Relaxed structures from a DFT study of interstitial H at the Lomer edge dislocation in Ge (Fd-3m)

They can include metastable forms and reference structures, such as a clean host or a free molecule. Learned potentials proposed many of the starting structures, and made any amorphous part.

The defect in the dipole's cell (Ge560H, charge +1, net moment 0.1 μB), relaxed in r2SCAN:
561
Lattice="19.962 -20.1924 -2.0262 19.9653 20.1924 1.9898 0 0 16.0607" pbc="T T T"
Ge 30.55 -4.825 -0.069
Ge 20.063 -18.027 -0.02
Ge 22.164 -16.585 -0.023
Ge 18.194 -16.529 -0.019
Ge 20.489 -12.266 -0.02
Ge 24.496 -12.271 -0.026
Ge 16.586 -12.209 -0.016
Ge 12.657 -12.089 -0.013
Ge 26.563 -10.85 -0.029
Ge 10.643 -10.767 -0.01
Ge 14.66 -10.765 -0.014
Ge 18.557 -10.791 -0.017
Ge 22.496 -10.818 -0.024
Ge 8.645 -6.777 -0.009
Ge 12.635 -6.775 -0.012
Ge 16.507 -6.611 -0.015
Ge 20.376 -6.494 -0.021
Ge 24.401 -6.461 -0.028
Ge 28.51 -6.343 -0.043
Ge 32.652 -6.306 -0.021
Ge 10.639 -5.476 -0.011
Ge 6.783 -5.268 -0.01
Ge 14.498 -5.266 -0.013
Ge 18.341 -5.056 -0.018
Ge 22.315 -5.035 -0.023
Ge 26.367 -4.965 -0.034
Ge 34.827 -4.958 -0.043
Ge 9.397 -1.312 -0.012
Ge 11.886 -1.312 -0.011
Ge 5.645 -0.822 -0.007
Ge 15.641 -0.82 -0.016
Ge 1.626 -0.742 -0.006
Ge 19.668 -0.746 -0.019
Ge 23.703 -0.693 -0.024
Ge 37.53 -0.682 -0.047
Ge 27.801 -0.551 -0.037
Ge 19.71 -19.433 1.991
Ge 22.339 -15.153 1.986
Ge 18.367 -15.119 1.992
Ge 20.402 -13.689 1.988
Ge 24.426 -13.736 1.983
Ge 16.522 -13.576 1.994
Ge 10.641 -9.431 1.997
Ge 14.656 -9.427 1.994
Ge 18.552 -9.398 1.991
Ge 22.489 -9.369 1.985
Ge 26.555 -9.351 1.981
Ge 30.6 -9.337 1.979
Ge 8.63 -8.107 1.999
Ge 12.652 -8.105 1.996
Ge 16.58 -7.98 1.993
Ge 20.479 -7.919 1.988
Ge 24.488 -7.921 1.983
Ge 28.566 -7.839 1.98
Ge 10.642 -4.177 1.997
Ge 6.877 -3.909 1.999
Ge 14.408 -3.907 1.996
Ge 18.148 -3.643 1.99
Ge 22.112 -3.608 1.986
Ge 26.17 -3.522 1.982
Ge 35.079 -3.523 1.975
Ge 30.241 -3.419 1.979
Ge 8.874 -2.598 1.997
Ge 12.411 -2.599 1.998
H 31.733 -2.448 1.977
Ge 5.205 -2.217 2.001
Ge 16.082 -2.215 1.992
Ge 20.022 -2.152 1.99
Ge 24.015 -2.109 1.986
Ge 37.222 -2.092 1.97
Ge 28.093 -1.968 1.984
Ge 33.384 -1.767 1.975
Ge 8.279 1.973 2
Ge 13.01 1.973 1.994
Ge 4.116 2.115 2.004
Ge 17.177 2.114 1.991
Ge 21.197 2.156 1.988
Ge 25.151 2.218 1.986
Ge 36.092 2.249 1.974
Ge 28.846 2.591 1.98
Ge 32.395 2.609 1.979
Ge 10.643 3.243 1.997
Ge 6.309 3.5 2
Ge 14.98 3.499 1.995
Ge 19.093 3.603 1.991
Ge 23.078 3.64 1.988
Ge 26.839 3.895 1.982
Ge 34.396 3.916 1.977
Ge 30.613 4.173 1.979
Ge 8.617 7.828 1.998
Ge 12.669 7.83 1.996
Ge 16.752 7.922 1.993
Ge 20.766 7.919 1.989
Ge 24.667 7.975 1.984
Ge 28.596 8.1 1.981
Ge 10.641 9.336 1.996
Ge 14.682 9.346 1.994
Ge 18.755 9.369 1.991
Ge 22.696 9.396 1.985
Ge 26.592 9.422 1.983
Ge 24.739 13.579 1.983
Ge 16.836 13.735 1.992
Ge 20.867 13.698 1.988
Ge 22.905 15.134 1.985
Ge 18.929 15.16 1.988
Ge 20.062 -18.027 4
Ge 22.163 -16.585 3.994
Ge 18.196 -16.526 4.005
Ge 20.489 -12.266 3.998
Ge 24.496 -12.271 3.991
Ge 16.585 -12.208 4.002
Ge 12.655 -12.089 4.004
Ge 26.562 -10.851 3.991
Ge 10.642 -10.767 4.005
Ge 14.659 -10.765 4.002
Ge 18.557 -10.79 4
Ge 22.496 -10.818 3.994
Ge 8.646 -6.777 4.007
Ge 12.636 -6.775 4.003
Ge 16.507 -6.61 4.001
Ge 20.377 -6.493 3.996
Ge 24.401 -6.46 3.994
Ge 28.512 -6.341 4.003
Ge 32.653 -6.306 3.976
Ge 10.64 -5.476 4.005
Ge 6.784 -5.268 4.007
Ge 14.498 -5.265 4.004
Ge 18.341 -5.056 3.999
Ge 22.315 -5.034 3.997
Ge 26.368 -4.964 3.999
Ge 34.827 -4.957 3.993
Ge 30.552 -4.823 4.027
Ge 9.398 -1.312 4.005
Ge 11.888 -1.312 4.006
Ge 5.646 -0.822 4.011
Ge 15.642 -0.82 4.001
Ge 1.626 -0.743 4.014
Ge 19.67 -0.746 3.999
Ge 23.706 -0.693 3.997
Ge 37.53 -0.682 3.987
Ge 27.804 -0.551 4.005
Ge 7.87 0.558 4.008
Ge 13.417 0.558 4.003
Ge 3.775 0.699 4.012
Ge 17.518 0.697 3.999
Ge 21.555 0.749 3.997
Ge 25.584 0.825 3.997
Ge 35.693 0.877 4.004
Ge 29.371 1.295 3.983
Ge 31.873 1.32 3.983
Ge 10.644 4.779 4.005
Ge 6.438 4.961 4.008
Ge 14.851 4.96 4.002
Ge 18.915 5.036 3.999
Ge 22.896 5.056 3.996
Ge 26.749 5.259 3.989
Ge 34.477 5.272 3.987
Ge 30.611 5.474 3.987
Ge 8.593 6.311 4.006
Ge 12.694 6.311 4.004
Ge 16.824 6.455 4.001
Ge 20.858 6.492 3.997
Ge 24.737 6.604 3.991
Ge 28.612 6.769 3.988
Ge 32.608 6.774 3.985
Ge 14.686 10.849 4.003
Ge 18.759 10.821 3.999
Ge 22.697 10.791 3.993
Ge 26.592 10.761 3.991
Ge 24.669 12.209 3.991
Ge 16.756 12.271 4
Ge 20.769 12.271 3.995
Ge 12.665 12.36 4.004
Ge 23.105 16.548 3.994
Ge 19.151 16.59 3.997
Ge 21.238 18.045 3.994
Ge 33.491 -0.472 4.052
Ge 19.694 -19.439 6.004
Ge 22.338 -15.153 6.002
Ge 18.366 -15.117 6.012
Ge 20.401 -13.689 6.006
Ge 24.426 -13.736 5.999
Ge 16.52 -13.578 6.01
Ge 10.641 -9.431 6.013
Ge 14.656 -9.426 6.009
Ge 18.552 -9.397 6.007
Ge 22.49 -9.368 6.002
Ge 26.555 -9.353 6.003
Ge 30.605 -9.333 5.995
Ge 8.629 -8.106 6.014
Ge 12.652 -8.104 6.011
Ge 16.58 -7.979 6.009
Ge 20.48 -7.918 6.005
Ge 24.49 -7.923 6.003
Ge 28.564 -7.844 6.01
Ge 10.641 -4.175 6.013
Ge 6.871 -3.907 6.014
Ge 14.413 -3.905 6.011
Ge 18.159 -3.639 6.006
Ge 22.139 -3.599 6.003
Ge 26.25 -3.495 6.001
Ge 34.971 -3.491 5.995
Ge 30.597 -3.228 5.992
Ge 8.87 -2.599 6.013
Ge 12.412 -2.601 6.014
Ge 5.197 -2.219 6.017
Ge 16.087 -2.217 6.009
Ge 20.035 -2.153 6.006
Ge 24.053 -2.11 6.004
Ge 37.167 -2.105 5.989
Ge 28.22 -1.971 6.003
Ge 33.002 -1.969 5.991
Ge 8.278 1.973 6.016
Ge 13.011 1.973 6.01
Ge 4.115 2.116 6.02
Ge 17.178 2.114 6.007
Ge 21.198 2.156 6.004
Ge 25.151 2.221 6.004
Ge 36.097 2.255 6.012
Ge 28.843 2.59 5.991
Ge 32.388 2.606 5.996
Ge 10.643 3.243 6.013
Ge 6.309 3.499 6.016
Ge 14.98 3.498 6.01
Ge 19.094 3.603 6.007
Ge 23.078 3.641 6.005
Ge 26.839 3.897 5.995
Ge 34.392 3.912 5.995
Ge 30.61 4.173 5.994
Ge 8.617 7.828 6.015
Ge 12.669 7.83 6.012
Ge 16.752 7.922 6.009
Ge 20.766 7.919 6.004
Ge 24.668 7.975 5.999
Ge 28.596 8.099 5.997
Ge 10.641 9.336 6.014
Ge 14.682 9.346 6.011
Ge 18.755 9.369 6.007
Ge 22.696 9.396 6
Ge 26.592 9.422 5.998
Ge 24.74 13.579 5.999
Ge 16.837 13.735 6.01
Ge 20.867 13.697 6.005
Ge 22.905 15.133 6.001
Ge 18.929 15.16 6.006
Ge 20.055 -18.031 8.01
Ge 22.158 -16.588 8.007
Ge 18.179 -16.544 8.011
Ge 20.491 -12.262 8.011
Ge 24.497 -12.271 8.008
Ge 16.584 -12.207 8.016
Ge 12.654 -12.088 8.018
Ge 26.563 -10.852 8.009
Ge 10.641 -10.766 8.02
Ge 14.658 -10.765 8.017
Ge 18.557 -10.79 8.014
Ge 22.498 -10.816 8.009
Ge 8.645 -6.777 8.022
Ge 12.636 -6.774 8.018
Ge 16.51 -6.609 8.016
Ge 20.385 -6.49 8.011
Ge 24.418 -6.452 8.007
Ge 28.552 -6.304 8.002
Ge 32.662 -6.301 8
Ge 10.639 -5.476 8.02
Ge 6.782 -5.268 8.022
Ge 14.5 -5.266 8.019
Ge 18.346 -5.057 8.014
Ge 22.325 -5.033 8.01
Ge 26.39 -4.958 8.007
Ge 34.824 -4.956 8
Ge 30.608 -4.77 8.001
Ge 9.396 -1.312 8.02
Ge 11.887 -1.312 8.021
Ge 5.64 -0.822 8.025
Ge 15.643 -0.82 8.016
Ge 1.614 -0.744 8.027
Ge 19.675 -0.745 8.014
Ge 23.716 -0.692 8.011
Ge 37.505 -0.687 7.996
Ge 27.824 -0.553 8.009
Ge 33.398 -0.549 8
Ge 7.867 0.556 8.023
Ge 13.417 0.557 8.017
Ge 3.767 0.697 8.027
Ge 17.519 0.696 8.014
Ge 21.56 0.748 8.011
Ge 25.595 0.821 8.009
Ge 35.632 0.831 7.996
Ge 29.366 1.307 8.002
Ge 31.86 1.313 8
Ge 10.645 4.779 8.021
Ge 6.437 4.961 8.024
Ge 14.852 4.96 8.018
Ge 18.916 5.036 8.014
Ge 22.897 5.057 8.011
Ge 26.749 5.259 8.004
Ge 34.474 5.272 8.002
Ge 30.61 5.472 8.003
Ge 8.593 6.311 8.023
Ge 12.694 6.311 8.02
Ge 16.824 6.455 8.017
Ge 20.858 6.492 8.013
Ge 24.737 6.604 8.006
Ge 28.612 6.769 8.005
Ge 32.606 6.773 8.001
Ge 18.759 10.821 8.015
Ge 22.698 10.79 8.008
Ge 26.592 10.762 8.006
Ge 14.684 10.853 8.016
Ge 24.669 12.209 8.006
Ge 16.757 12.271 8.018
Ge 20.769 12.27 8.011
Ge 12.668 12.372 8.019
Ge 19.115 16.593 8.014
Ge 23.091 16.55 8.01
Ge 21.218 18.04 8.009
Ge 19.695 -19.439 10.018
Ge 22.337 -15.154 10.014
Ge 18.366 -15.118 10.012
Ge 20.401 -13.69 10.013
Ge 24.424 -13.739 10.012
Ge 16.519 -13.579 10.021
Ge 10.641 -9.43 10.028
Ge 14.656 -9.425 10.024
Ge 18.555 -9.396 10.021
Ge 22.495 -9.365 10.016
Ge 26.566 -9.341 10.012
Ge 30.607 -9.33 10.009
Ge 8.629 -8.107 10.03
Ge 12.652 -8.104 10.027
Ge 16.581 -7.979 10.024
Ge 20.483 -7.917 10.019
Ge 24.495 -7.918 10.014
Ge 28.579 -7.822 10.011
Ge 10.641 -4.175 10.028
Ge 6.87 -3.907 10.029
Ge 14.414 -3.905 10.026
Ge 18.162 -3.639 10.02
Ge 22.144 -3.599 10.016
Ge 26.259 -3.494 10.013
Ge 34.959 -3.491 10.006
Ge 30.607 -3.232 10.009
Ge 8.87 -2.6 10.027
Ge 12.412 -2.601 10.028
Ge 5.195 -2.219 10.032
Ge 16.089 -2.217 10.023
Ge 20.039 -2.153 10.021
Ge 24.06 -2.111 10.017
Ge 37.157 -2.108 10.001
Ge 28.232 -1.971 10.014
Ge 32.986 -1.968 10.006
Ge 8.276 1.972 10.03
Ge 13.01 1.972 10.025
Ge 4.111 2.115 10.034
Ge 17.178 2.114 10.021
Ge 21.199 2.157 10.018
Ge 25.154 2.218 10.016
Ge 36.07 2.227 10.003
Ge 28.839 2.596 10.01
Ge 32.387 2.599 10.009
Ge 10.642 3.242 10.028
Ge 6.306 3.498 10.03
Ge 14.98 3.497 10.025
Ge 19.094 3.602 10.022
Ge 23.079 3.639 10.019
Ge 26.835 3.9 10.013
Ge 34.387 3.907 10.007
Ge 30.611 4.171 10.01
Ge 8.619 7.83 10.03
Ge 12.67 7.831 10.027
Ge 16.752 7.923 10.023
Ge 20.766 7.919 10.02
Ge 24.669 7.975 10.015
Ge 28.595 8.1 10.012
Ge 10.644 9.338 10.029
Ge 14.682 9.348 10.025
Ge 18.755 9.37 10.022
Ge 22.697 9.396 10.016
Ge 26.592 9.423 10.014
Ge 24.738 13.58 10.014
Ge 16.836 13.74 10.024
Ge 20.865 13.698 10.019
Ge 22.903 15.133 10.016
Ge 18.926 15.159 10.021
Ge 20.062 -18.027 12.022
Ge 22.163 -16.586 12.021
Ge 18.197 -16.526 12.018
Ge 20.489 -12.266 12.023
Ge 24.496 -12.273 12.017
Ge 16.586 -12.208 12.028
Ge 12.656 -12.089 12.032
Ge 26.562 -10.853 12.014
Ge 10.642 -10.767 12.035
Ge 14.659 -10.765 12.031
Ge 18.558 -10.79 12.027
Ge 22.496 -10.819 12.02
Ge 8.645 -6.776 12.037
Ge 12.636 -6.774 12.033
Ge 16.511 -6.609 12.031
Ge 20.385 -6.49 12.025
Ge 24.417 -6.452 12.021
Ge 28.552 -6.304 12.019
Ge 32.662 -6.301 12.016
Ge 10.64 -5.476 12.035
Ge 6.782 -5.267 12.037
Ge 14.5 -5.266 12.033
Ge 18.346 -5.056 12.028
Ge 22.325 -5.033 12.024
Ge 26.39 -4.958 12.019
Ge 34.824 -4.956 12.011
Ge 30.609 -4.769 12.017
Ge 9.396 -1.312 12.035
Ge 11.887 -1.312 12.035
Ge 5.641 -0.822 12.039
Ge 15.644 -0.82 12.03
Ge 1.614 -0.744 12.041
Ge 19.675 -0.745 12.027
Ge 23.716 -0.692 12.023
Ge 37.505 -0.687 12.006
Ge 27.824 -0.553 12.018
Ge 33.398 -0.549 12.011
Ge 7.867 0.556 12.038
Ge 13.417 0.557 12.033
Ge 3.768 0.697 12.041
Ge 17.519 0.697 12.029
Ge 21.56 0.748 12.026
Ge 25.596 0.821 12.024
Ge 35.631 0.83 12.01
Ge 29.366 1.308 12.019
Ge 31.86 1.312 12.018
Ge 10.645 4.778 12.035
Ge 6.438 4.96 12.038
Ge 14.852 4.96 12.032
Ge 18.915 5.037 12.028
Ge 22.897 5.057 12.025
Ge 26.749 5.259 12.022
Ge 34.473 5.271 12.013
Ge 30.609 5.472 12.018
Ge 8.594 6.31 12.036
Ge 12.694 6.311 12.034
Ge 16.823 6.456 12.031
Ge 20.858 6.492 12.027
Ge 24.737 6.604 12.023
Ge 28.612 6.77 12.019
Ge 32.605 6.773 12.014
Ge 18.758 10.822 12.029
Ge 22.697 10.791 12.023
Ge 26.591 10.762 12.021
Ge 14.685 10.853 12.033
Ge 24.668 12.21 12.021
Ge 16.756 12.273 12.031
Ge 20.768 12.271 12.026
Ge 12.671 12.37 12.034
Ge 19.109 16.594 12.028
Ge 23.088 16.551 12.024
Ge 21.213 18.039 12.024
Ge 19.71 -19.433 14.031
Ge 22.339 -15.153 14.03
Ge 18.367 -15.119 14.032
Ge 20.402 -13.69 14.031
Ge 24.427 -13.736 14.027
Ge 16.522 -13.576 14.037
Ge 10.642 -9.431 14.043
Ge 14.657 -9.426 14.038
Ge 18.553 -9.398 14.035
Ge 22.49 -9.37 14.028
Ge 26.554 -9.354 14.02
Ge 30.604 -9.333 14.024
Ge 8.629 -8.107 14.044
Ge 12.652 -8.104 14.041
Ge 16.581 -7.979 14.038
Ge 20.48 -7.918 14.032
Ge 24.489 -7.924 14.024
Ge 28.563 -7.845 14.01
Ge 10.641 -4.175 14.042
Ge 6.871 -3.906 14.044
Ge 14.412 -3.905 14.04
Ge 18.159 -3.639 14.034
Ge 22.138 -3.6 14.03
Ge 26.249 -3.495 14.024
Ge 34.971 -3.491 14.017
Ge 30.597 -3.228 14.027
Ge 8.87 -2.599 14.042
Ge 12.411 -2.6 14.042
Ge 5.197 -2.219 14.046
Ge 16.087 -2.217 14.038
Ge 20.035 -2.153 14.035
Ge 24.053 -2.111 14.031
Ge 37.167 -2.105 14.013
Ge 28.22 -1.971 14.025
Ge 33.002 -1.968 14.021
Ge 8.278 1.973 14.045
Ge 13.01 1.973 14.039
Ge 4.115 2.116 14.047
Ge 17.177 2.114 14.036
Ge 21.197 2.157 14.032
Ge 25.15 2.221 14.028
Ge 36.098 2.255 13.995
Ge 28.842 2.589 14.031
Ge 32.387 2.604 14.023
Ge 10.643 3.242 14.042
Ge 6.308 3.499 14.045
Ge 14.98 3.498 14.04
Ge 19.093 3.603 14.036
Ge 23.077 3.641 14.033
Ge 26.839 3.897 14.03
Ge 34.391 3.91 14.02
Ge 30.61 4.172 14.026
Ge 8.619 7.829 14.043
Ge 12.67 7.83 14.041
Ge 16.751 7.923 14.039
Ge 20.766 7.919 14.034
Ge 24.667 7.975 14.03
Ge 28.596 8.099 14.027
Ge 10.644 9.338 14.042
Ge 14.681 9.348 14.041
Ge 18.755 9.369 14.036
Ge 22.695 9.396 14.031
Ge 26.591 9.422 14.029
Ge 24.738 13.581 14.029
Ge 16.835 13.74 14.038
Ge 20.865 13.699 14.034
Ge 22.902 15.133 14.031
Ge 18.926 15.159 14.034
Ge 33.492 -0.472 15.96
Ge 13.416 0.558 16.047
Ge 17.517 0.698 16.044
Ge 21.552 0.75 16.04
Ge 25.581 0.826 16.035
Ge 35.694 0.879 16.003
Ge 29.369 1.293 16.038
Ge 31.872 1.318 16.036
Ge 10.645 4.778 16.05
Ge 14.851 4.96 16.047
Ge 18.915 5.036 16.044
Ge 22.896 5.056 16.041
Ge 26.749 5.259 16.037
Ge 34.478 5.272 16.027
Ge 30.612 5.474 16.032
Ge 12.694 6.311 16.049
Ge 16.824 6.456 16.046
Ge 20.858 6.492 16.043
Ge 24.736 6.604 16.038
Ge 28.612 6.769 16.035
Ge 32.608 6.773 16.03
Ge 18.758 10.821 16.044
Ge 22.697 10.791 16.038
Ge 26.592 10.762 16.036
Ge 14.684 10.853 16.049
Ge 24.668 12.209 16.036
Ge 16.757 12.271 16.044
Ge 20.768 12.271 16.04
Ge 12.668 12.373 16.05
Ge 19.115 16.593 16.041
Ge 23.091 16.551 16.039
Ge 21.217 18.041 16.039
Ge 7.869 0.558 16.053
Ge 3.774 0.699 16.056
Ge 6.438 4.961 16.053
Ge 8.593 6.311 16.05
